Relaxed structures: amorphous Si30Ge12Te58

A learned potential made each cell by melting and quenching, and DFT then relaxed it at 0 K.

A cell of the glass, with its volume free (12 Ge, 30 Si and 58 Te atoms), relaxed in r2SCAN+rVV10:
100
Lattice="14.9106 0 0 0 14.9106 0 0 0 14.9106" pbc="T T T"
Te 4.818 4.032 0.005
Te 4.409 12.406 0.025
Te 9.581 6.222 0.396
Ge 10.183 2.033 0.623
Si 13.15 9.155 1.303
Te 1.29 5.269 1.422
Si 0.318 10.386 1.413
Te 11.207 10.804 1.424
Si 6.725 0.191 1.511
Si 13.686 5.418 1.503
Si 14.593 12.62 1.59
Te 8.503 13.356 1.776
Te 4.676 7.723 1.889
Si 4.655 14.035 1.938
Si 2.699 0.4 2.009
Si 12.966 3.309 2.168
Ge 5.307 3.592 2.546
Te 12.716 7.266 2.931
Si 12.688 12.256 2.866
Te 10.617 3.234 2.983
Ge 1.07 13.884 3.087
Te 7.259 1.96 3.215
Ge 3.277 2.374 3.215
Ge 8.456 6.087 3.339
Te 8.382 8.777 3.284
Te 1.803 9.852 3.366
Te 11.813 14.562 3.435
Si 1.5 3.901 3.553
Si 14.406 2.685 3.882
Te 5.596 5.854 3.953
Te 4.747 12.682 4.085
Ge 14.252 0.303 4.314
Si 2.214 12.192 4.413
Te 13.281 11.09 4.994
Te 3.38 1.292 5.55
Te 2.115 5.305 5.578
Si 8.046 9.552 5.63
Te 13.278 3.984 5.708
Te 9.182 11.82 5.668
Te 9.557 5.685 6.006
Ge 11.782 12.913 6.292
Te 6.198 4.065 6.413
Si 3.719 3.576 6.53
Si 1.273 12.287 6.688
Te 5.849 10.118 6.805
Te 14.25 0.049 6.935
Te 10.26 1.598 6.881
Si 8.387 7.662 6.954
Te 5.894 7.255 7.122
Si 12.678 2.072 7.261
Te 11.865 7.346 7.265
Te 1.343 9.577 7.291
Te 7.763 13.702 7.553
Te 3.473 13.176 7.718
Ge 13.678 9.082 8.268
Te 12.542 11.496 8.638
Si 9.801 8.2 8.74
Te 3.53 3.193 9.011
Si 9.776 1.219 9.343
Te 14.37 5.106 9.282
Te 2.884 6.896 9.251
Ge 10.156 10.539 9.368
Si 13.076 2.895 9.463
Si 8.876 12.629 9.541
Te 7.301 1.055 9.553
Si 2.019 9.21 9.77
Si 1.287 3.596 10.147
Si 2.798 12.914 10.09
Te 7.059 8.923 10.347
Te 10.837 14.073 10.336
Te 14.866 1.531 10.643
Te 10.086 6.536 10.618
Te 0.348 12.747 10.652
Te 10.963 2.918 10.829
Te 6.288 4.896 10.871
Te 14.664 9.071 10.93
Te 3.77 10.681 10.853
Si 3.999 5.9 11.334
Te 3.837 14.775 11.422
Te 7.191 12.653 11.465
Si 7.764 6.851 11.593
Te 10.593 10.49 11.952
Si 8.089 10.406 12.15
Te 2.313 4.292 12.343
Te 4.14 7.74 13.017
Si 0.952 12.479 13.085
Ge 0.469 7.62 13.182
Si 2.868 13.836 13.546
Te 12.79 8.217 13.875
Te 7.039 0.844 13.978
Te 12.924 5.246 13.986
Ge 7.589 7.208 13.993
Te 1.602 10.124 14.114
Te 13.793 13.323 14.216
Te 8.545 3.688 14.323
Te 7.405 9.774 14.472
Ge 9.495 14.62 14.484
Te 2.134 1.1 14.594
Te 12.848 2.277 14.747
Si 5.439 6.481 14.815

A cell of the glass, with its volume free (12 Ge, 30 Si and 58 Te atoms), relaxed in r2SCAN+rVV10:
100
Lattice="14.9715 0 0 0 14.9715 0 0 0 14.9715" pbc="T T T"
Te 12.349 9.592 0.034
Te 13.676 6.159 0.144
Si 5.729 9.533 0.104
Te 2.399 4.644 0.281
Te 7.892 6.168 0.597
Te 9.825 2.064 0.758
Si 0.002 4.113 0.882
Ge 9.634 8.384 0.983
Te 10.522 12.786 0.991
Te 13.375 0.374 1.29
Ge 5.566 7.295 1.277
Ge 8.728 14.581 1.476
Te 5.343 11.357 1.836
Te 11.544 5.617 1.861
Te 5.922 3.079 2.02
Ge 3.307 6.362 2.008
Te 2.278 8.776 2.2
Ge 8.373 3.991 2.265
Te 13.256 10.416 2.56
Si 10.941 11.313 3.025
Te 3.612 0.1 3.11
Si 14.599 3.719 3.143
Te 9.117 9.631 3.368
Si 4.336 9.688 3.437
Si 13.756 1.548 3.491
Si 5.815 1.187 3.66
Te 6.003 7.838 3.821
Si 12.946 5.179 3.899
Te 7.749 14.554 3.851
Si 1.562 3.713 4.42
Te 11.436 1.659 4.546
Te 3.411 5.421 4.469
Si 2.27 1.496 4.725
Te 14.099 7.267 4.683
Te 8.9 4.642 4.889
Te 11.111 12.942 4.946
Te 0.17 0.162 5.121
Si 11.383 4.061 5.262
Te 3.814 10.787 5.638
Te 5.933 1.77 6.107
Te 14.442 11.267 6.251
Si 3.516 1.439 6.713
Te 0.485 3.754 6.737
Te 7.757 11.895 6.679
Si 14.91 6.198 6.818
Te 10.879 9.117 6.788
Si 11.955 11.41 6.769
Si 5.807 10.387 7.225
Te 6.771 7.991 7.282
Si 11.56 4.548 7.6
Te 1.662 7.798 7.704
Te 2.982 14.16 7.712
Te 9.093 5.13 8.033
Te 9.043 0.883 8.088
Te 4.417 5.056 8.052
Si 14.803 9.53 8.056
Si 13.056 6.282 8.224
Si 12.673 8.562 8.455
Ge 6.82 14.224 8.471
Si 3.639 2.737 8.671
Te 11.331 12.375 8.986
Ge 8.946 11.037 9.065
Te 12.344 2.725 9.186
Te 4.54 10.862 9.289
Si 8.652 2.99 9.383
Te 14.347 14.446 9.47
Si 1.789 0.063 9.782
Te 5.347 1.361 10.023
Te 6.923 7.539 10.035
Te 0.786 10.855 10.002
Te 1.716 2.571 10.258
Si 5.518 5.418 10.287
Si 6.699 3.395 10.663
Te 13.548 6.052 10.722
Ge 10.576 6.505 10.69
Si 12.821 8.559 10.801
Te 7.775 12.941 10.775
Si 10.41 3.02 10.886
Ge 6.525 10.479 11.148
Ge 3.075 8.207 11.377
Te 2.963 13.577 11.516
Te 9.788 0.774 11.896
Si 14.62 9.626 11.853
Ge 14.121 14.67 12.045
Te 10.685 8.853 12.083
Te 4.117 5.834 12.305
Te 13.613 2.195 12.637
Te 10.337 4.761 12.671
Te 12.209 13.103 12.75
Te 4.346 10.199 13.016
Te 6.603 3.354 13.203
Te 1.02 7.982 13.172
Si 1.209 14.061 13.236
Ge 13.821 11.208 13.479
Si 8.242 1.539 13.732
Te 8.028 9.766 14.19
Te 2.111 1.102 14.437
Te 6.989 14.467 14.514
Te 0.849 12.171 14.835
Si 14.751 1.973 14.863

A cell of the glass, with its volume free (12 Ge, 30 Si and 58 Te atoms), relaxed in r2SCAN+rVV10:
100
Lattice="15.007 0 0 0 15.007 0 0 0 15.007" pbc="T T T"
Te 1.534 9.503 0.296
Te 7.989 11.736 0.371
Te 11.33 14.059 0.423
Ge 14.482 1.212 0.506
Si 5.805 6.646 0.46
Si 13.92 6.714 0.665
Si 2.23 13.702 0.692
Te 1.092 5.44 0.799
Te 11.768 5.471 0.904
Te 2.066 1.179 1.095
Te 0.075 12.557 1.403
Te 5.533 8.808 1.784
Ge 7.059 13.633 1.907
Ge 9.974 11.223 2.171
Te 4.007 12.645 2.212
Te 5.118 4.993 2.259
Te 9.362 8.59 2.294
Te 13.209 2.024 2.628
Te 13.762 8.324 2.616
Si 11.478 0.216 2.657
Si 11.454 7.258 2.696
Te 9.051 1.017 2.795
Si 5.23 7.143 3.635
Te 2.375 11.022 3.898
Te 7.971 12.14 4.026
Te 11.097 5.662 4.641
Te 11.707 13.807 4.741
Te 1.245 1.662 4.835
Te 2.988 7.299 4.815
Ge 9.158 14.35 4.841
Te 5.212 14.49 4.967
Te 7.246 7.495 5.166
Te 14.504 10.638 5.419
Te 5.589 3.759 5.691
Te 12.035 9.463 5.902
Si 3.155 0.548 6.099
Si 12.219 6.967 6.441
Si 2.954 11.564 6.37
Te 12.484 2.462 6.565
Ge 4.129 5.766 6.562
Te 14.758 6.57 6.596
Te 5.396 10.95 6.679
Si 0.027 2.293 6.972
Te 8.656 0.6 7.077
Si 6.175 0.294 7.205
Si 4.618 2.022 7.185
Si 2.46 13.667 7.328
Ge 5.941 7.14 7.372
Te 1.318 10.024 7.577
Te 14.975 13.661 7.704
Si 0.222 4.442 7.852
Te 10.945 6.436 8.47
Si 5.482 9.206 8.473
Te 2.657 5.082 8.694
Te 11.666 13.953 8.709
Si 0.364 0.873 8.811
Si 11.809 1.493 8.815
Te 7.223 5.47 8.842
Te 9.115 10.749 8.861
Si 3.809 2.789 9.202
Te 5.967 13.974 9.335
Si 3.44 14.052 9.458
Te 13.051 9.822 9.78
Te 3.438 8.808 9.927
Si 2.412 1.103 9.952
Te 9.969 2.748 10.026
Ge 13.057 7.075 9.988
Si 7.262 9.459 9.981
Si 13.688 1.8 10.082
Te 14.415 4.226 10.24
Si 10.943 10.716 10.658
Te 5.663 2.986 10.876
Te 7.662 7.186 11.04
Ge 11.429 13.05 11.189
Si 2.65 12.78 11.302
Te 0.214 12.114 11.373
Si 3.881 10.771 11.455
Te 6.402 11.088 11.74
Te 0.685 7.485 11.945
Si 12.93 1.19 12.179
Si 10.52 1.427 12.155
Te 11.759 6.351 12.21
Te 9.313 14.204 12.158
Te 2.177 1.397 12.475
Ge 13.517 13.855 12.475
Si 4.711 1.604 12.828
Te 10.109 9.777 12.849
Ge 7.639 4.021 13.207
Te 4.47 6.757 13.302
Ge 13.541 7.678 13.468
Si 3.226 13.19 13.548
Te 5.531 14.247 13.566
Te 13.892 2.975 13.699
Te 12.547 10.105 14.028
Te 3.815 10.6 14.045
Ge 2.071 7.198 14.138
Te 9.819 2.732 14.171
Te 8.155 6.205 14.742
Te 5.714 2.784 14.786
Si 13.737 14.012 14.873

A cell of the glass, with its volume free (12 Ge, 30 Si and 58 Te atoms), relaxed in r2SCAN+rVV10:
100
Lattice="15.0451 0 0 0 15.0451 0 0 0 15.0451" pbc="T T T"
Ge 6.529 10.5 0.032
Si 8.466 13.508 0.135
Ge 0.431 14.533 0.146
Te 0.288 11.929 0.442
Te 3.402 7.339 0.843
Si 9.474 0.343 1.045
Te 1.723 2.955 1.031
Ge 5.21 0.797 1.11
Si 12.908 11.534 1.078
Ge 11.876 0.219 1.194
Si 12.049 6.06 1.43
Si 11.116 8.244 1.441
Ge 7.043 2.518 1.641
Te 8.32 11.508 1.672
Si 1.384 0.645 2.008
Te 3.706 12.267 2.045
Si 8.312 6.072 2.155
Si 14.543 8.321 2.243
Te 10.244 4.443 2.283
Si 12.649 9.662 2.505
Si 3.551 14.754 2.532
Te 12.094 13.241 2.759
Te 12.838 2.099 2.864
Te 14.084 5.945 2.961
Te 6.278 5.073 3.249
Si 3.294 8.155 3.249
Te 9.235 8.151 3.214
Te 8.449 0.765 3.27
Te 1.232 9.564 3.561
Te 5.452 9.396 3.731
Si 0.054 1.184 3.824
Te 1.644 3.038 4.581
Ge 10.759 2.45 4.719
Si 5.77 7.053 4.737
Te 11.539 10.525 4.707
Te 4.25 14.74 4.974
Te 3.352 6.555 5.259
Te 15.013 14.231 5.329
Te 12.786 3.814 6.254
Te 11.198 15.042 6.26
Te 9.44 5.65 6.436
Si 2.145 14.987 6.39
Te 7.463 1.955 6.492
Te 14.111 7.519 6.543
Si 7.276 7.024 6.553
Te 2.464 11.199 6.658
Ge 12.168 9.193 6.868
Te 8.051 9.4 6.881
Te 7.876 12.888 6.862
Te 1.862 2.304 7.213
Si 8.877 0.032 7.421
Si 12.2 1.898 7.679
Si 8.706 3.68 7.834
Si 2.753 13.371 7.967
Te 13.482 11.218 8.23
Ge 10.244 8.445 8.485
Te 5.858 6.591 8.64
Si 0.963 10.762 8.633
Te 4.801 14.504 8.712
Si 10.432 2.575 9.032
Si 14.508 7.293 9.007
Te 0.523 5.042 9.221
Te 13.883 1.028 9.34
Ge 7.046 4.367 9.448
Te 5.264 10.42 9.378
Ge 6.805 12.814 9.437
Ge 7.513 8.762 9.559
Te 10.094 10.944 9.655
Te 4.954 2.902 9.763
Te 9.273 0.469 9.875
Te 1.405 8.657 9.921
Te 1.39 12.807 10.019
Si 13.988 3.344 10.366
Si 12.393 10.349 10.423
Te 12.484 7.782 10.512
Te 11.539 4.05 10.748
Te 8.014 4.084 11.832
Si 5.184 10.124 11.916
Si 5.967 2.569 12.067
Te 5.971 0.007 12.272
Te 13.463 11.553 12.327
Te 5.006 7.645 12.372
Te 0.247 3.033 12.468
Te 7.445 10.9 12.647
Te 3.353 11.416 13.042
Te 10.125 13.148 13.247
Te 2.294 14.985 13.383
Te 14.773 5.646 13.478
Te 4.555 3.795 13.727
Te 13.294 0.398 14.125
Si 11.614 11.261 14.126
Te 10.368 9.026 14.173
Te 12.265 4.795 14.34
Te 8.725 2.119 14.528
Si 3.511 1.759 14.746
Si 6.216 14.205 14.672
Te 7.732 6.338 14.77
Te 14.354 8.539 14.839
Ge 5.748 8.07 14.908
Si 4.891 12.232 14.886

A cell of the glass, with its volume free (12 Ge, 30 Si and 58 Te atoms), relaxed in r2SCAN+rVV10:
100
Lattice="15.0851 0 0 0 15.0851 0 0 0 15.0851" pbc="T T T"
Te 9.2 5.9 0.115
Te 8.33 14.006 0.631
Si 13.894 1.902 0.74
Te 5.085 5.812 0.678
Si 4.059 8.114 1.236
Si 8.038 10.113 1.207
Si 6.156 15.075 1.317
Si 1.742 7.798 1.39
Te 4.657 13.022 1.423
Si 7.034 12.147 1.731
Te 2.528 1.903 1.856
Te 13.008 4.025 1.852
Te 0.701 10.027 1.898
Ge 7.442 6.209 1.974
Te 10.355 10.781 2.007
Te 9.154 2.523 2.309
Te 0.506 13.511 2.252
Si 0.261 0.925 2.371
Si 7.277 8.482 2.746
Te 1.143 6.215 3.273
Si 11.349 2.978 3.472
Te 5.45 3.391 3.482
Si 7.791 4.288 3.476
Te 4.889 8.853 3.472
Te 6.102 0.722 3.773
Te 12.108 0.686 4.231
Te 12.595 8.213 4.193
Si 9.466 10.903 4.329
Te 7.331 12.295 4.253
Si 14.58 1.25 4.566
Si 15.013 7.785 4.847
Te 8.641 8.541 4.886
Te 1.195 9.937 5.373
Te 0.337 3.329 5.579
Te 11.01 4.408 5.59
Si 8.474 4.201 5.752
Te 11.302 11.871 5.811
Te 3.925 13.056 5.81
Te 3.318 2.1 5.993
Te 0.135 14.373 6.087
Ge 12.19 9.468 6.498
Te 3.445 5.838 6.655
Te 7.797 1.944 6.782
Si 2.515 14.903 6.802
Te 14.7 6.383 6.928
Te 5.113 9.502 7.014
Te 7.524 5.912 7.376
Te 7.531 13.453 7.404
Si 5.42 2.388 7.594
Ge 1.359 9.273 7.888
Si 4.22 11.679 7.93
Si 5.326 4.766 7.971
Te 10.083 8.829 7.991
Si 3.413 7.95 8.082
Ge 14.028 8.623 8.077
Te 11.388 14.945 8.276
Te 14.051 2.16 8.845
Te 11.367 5.579 8.79
Ge 9.466 13.434 9.118
Si 6.093 12.39 9.18
Te 2.108 11.394 9.254
Te 2.673 14.962 9.332
Si 4.977 0.971 9.499
Ge 9.628 10.964 9.536
Si 12.766 3.969 10.075
Si 4.615 5.249 10.162
Ge 13.104 7.55 10.158
Si 12.548 0.776 10.339
Te 7.174 10.433 10.341
Te 2.537 3.842 10.498
Te 4.067 7.668 10.545
Si 6.136 14.28 10.535
Te 14.459 5.545 11.091
Te 14.975 9.26 11.265
Te 8.525 14.517 11.308
Ge 4.472 2.362 11.374
Te 9.114 7.002 11.355
Te 11.364 10.943 11.415
Te 13.792 13.917 11.362
Te 11.403 2.558 11.698
Ge 11.352 8.349 11.726
Te 6.302 4.223 11.757
Te 4.771 13.744 12.627
Si 4.195 1.002 13.342
Ge 5.55 7.143 13.388
Te 1.707 11.936 13.454
Si 8.025 7.51 13.62
Si 14.645 8.493 13.575
Te 0.115 2.573 13.727
Te 8.614 9.964 13.872
Si 13.652 13.983 13.906
Te 12.282 7.781 14.103
Te 1.153 6.691 14.301
Ge 2.061 1.016 14.54
Te 4.851 9.567 14.466
Si 15.066 10.52 14.627
Te 12.841 11.691 14.625
Ge 0.809 13.967 14.792
Te 5.87 2.031 14.908
Te 11.994 0.404 15.063

A cell of the glass, with its volume free (12 Ge, 30 Si and 58 Te atoms), relaxed in r2SCAN+rVV10:
100
Lattice="14.8691 0 0 0 14.8691 0 0 0 14.8691" pbc="T T T"
Te 4.093 0.642 0.014
Te 9.555 3.905 0.124
Te 5.375 11.675 0.069
Si 8.489 9.541 0.562
Te 3.184 5.544 0.775
Ge 13.78 13.877 0.838
Te 13.598 6.135 0.993
Si 0.427 0.886 1.053
Te 8.194 14.452 1.176
Te 1.849 11.536 1.482
Ge 4.163 3.235 1.589
Ge 7.993 5.253 1.891
Si 6.922 10.747 1.86
Si 0.989 5.846 2.096
Te 9.938 8.004 2.098
Te 13.746 2.422 2.263
Te 6.424 3.11 2.659
Ge 12.627 7.85 2.729
Te 2.062 0.053 2.813
Te 10.36 1.749 2.879
Te 11.286 11.401 2.926
Si 7.616 12.751 2.936
Te 1.863 7.918 3.171
Si 2.687 2.431 3.312
Te 5.891 8.886 3.297
Ge 13.331 13.064 3.258
Ge 0.765 3.822 3.371
Si 0.416 11.518 3.535
Te 9.857 4.414 3.685
Ge 14.546 9.219 3.723
Te 5.524 13.909 3.74
Si 9.468 12.414 4.363
Te 12.181 6.777 5.124
Si 9.773 1.4 5.267
Te 3.931 2.657 5.45
Si 5.902 10.258 5.398
Si 4.56 12.222 5.366
Te 1.997 11.787 5.577
Te 12.899 14.169 5.647
Te 0.036 4.188 5.806
Si 10.364 14.082 5.798
Te 7.409 2.016 5.9
Te 5.784 6.079 5.881
Si 13.988 8.386 5.895
Te 8.493 10.523 5.866
Te 8.489 6.186 6.235
Te 11.048 2.807 6.943
Si 1.931 2.91 6.923
Si 8.707 3.789 7.162
Te 0.999 7.337 7.229
Te 13.478 10.42 7.345
Te 5.443 8.854 7.419
Te 4.863 13.293 7.623
Te 1.108 0.617 7.667
Te 9.144 14 8.112
Si 8.261 11.575 8.276
Si 5.924 11.22 8.623
Te 3.021 4.263 8.796
Si 0.26 9.143 8.801
Te 11.873 7.142 9.065
Te 13.798 3.718 9.193
Te 7.639 3.625 9.427
Te 2.177 10.672 9.407
Te 13.241 13.2 9.563
Te 9.987 10.512 9.698
Si 0.37 1.737 9.79
Te 4.374 0.787 10.424
Ge 10.642 13.076 10.394
Si 2.481 2.474 10.495
Te 7.388 7.694 10.457
Si 13.741 8.23 10.464
Te 4.692 7.171 10.8
Te 10.527 1.624 10.889
Si 9.557 3.986 11.018
Si 11.222 5.713 11.056
Si 3.689 9.52 11.126
Te 5.511 11.284 11.128
Ge 14.053 0.199 11.176
Si 13.321 4.748 11.449
Te 12.948 10.312 11.852
Te 0.051 6.636 12.014
Ge 0.737 11.385 12.294
Te 7.517 14.499 12.273
Te 1.391 14.265 12.41
Si 12.379 1.223 12.562
Ge 5.503 1.328 12.691
Si 8.187 6.807 12.707
Te 2.256 3.57 12.753
Te 5.861 3.945 12.838
Si 8.306 4.463 12.942
Te 10.652 7.339 12.939
Te 2.366 9.42 13.24
Te 13.321 3.329 13.535
Te 9.308 11.172 13.668
Si 1.789 1.352 13.974
Si 7.481 12.872 14.217
Te 11.591 14.547 14.394
Te 6.784 7.875 14.499
Te 13.003 9.85 14.636
Ge 14.727 11.84 14.675
